Relaxed crystal structures

MgMnGa4Se8 (P-4), relaxed in r2SCAN+rVV10:
{"group": "P-4", "cell": {"a": 5.685, "c": 10.767}, "sites": [["Mg", "1a", 0, 0, 0], ["Mn", "1d", 0.5, 0.5, 0.5], ["Ga", "1b", 0, 0, 0.5], ["Ga", "1c", 0.5, 0.5, 0], ["Ga", "2g", 0, 0.5, 0.2508], ["Se", "4h", 0.2327, 0.2484, 0.634], ["Se", "4h", 0.2537, 0.73, 0.8636]]}

MgMnF6 (R-3), relaxed in r2SCAN+rVV10:
{"group": "R-3", "cell": {"a": 4.867, "c": 13.167}, "sites": [["Mg", "3a", 0, 0, 0], ["Mn", "3b", 0, 0, 0.5], ["F", "18f", 0.0184, 0.3793, 0.2461]]}

MgMnSiO4 (Pnma), relaxed in r2SCAN+rVV10:
{"group": "Pnma", "cell": {"a": 10.451, "b": 6.116, "c": 4.774}, "sites": [["Mg", "4a", 0, 0, 0], ["Mn", "4c", 0.2208, 0.25, 0.4836], ["Si", "4c", 0.4101, 0.25, 0.9218], ["O", "4c", 0.0522, 0.25, 0.7334], ["O", "4c", 0.4156, 0.25, 0.2598], ["O", "8d", 0.1577, 0.5363, 0.2767]]}

MgMn5O8 (I-4m2), relaxed in r2SCAN+rVV10:
{"group": "I-4m2", "cell": {"a": 5.713, "c": 9.336}, "sites": [["Mg", "2a", 0, 0, 0], ["Mn", "2c", 0, 0.5, 0.25], ["Mn", "8i", 0.251, 0, 0.3751], ["O", "8i", 0.2235, 0, 0.6179], ["O", "8i", 0.274, 0, 0.1294]]}

Mg4MnTe4Se (I-4), relaxed in r2SCAN+rVV10:
{"group": "I-4", "cell": {"a": 9.968, "c": 6.315}, "sites": [["Mg", "8g", 0.0946, 0.3089, 0.4828], ["Mn", "2a", 0, 0, 0], ["Te", "8g", 0.0989, 0.7985, 0.7536], ["Se", "2c", 0, 0.5, 0.25]]}

Mg3MnTe4 (P-3m1), relaxed in r2SCAN+rVV10:
{"group": "P-3m1", "cell": {"a": 4.177, "c": 13.597}, "sites": [["Mn", "1a", 0, 0, 0], ["Mg", "1b", 0, 0, 0.5], ["Mg", "2c", 0, 0, 0.2482], ["Te", "2d", "1/3", "2/3", 0.1216], ["Te", "2d", "1/3", "2/3", 0.626]]}
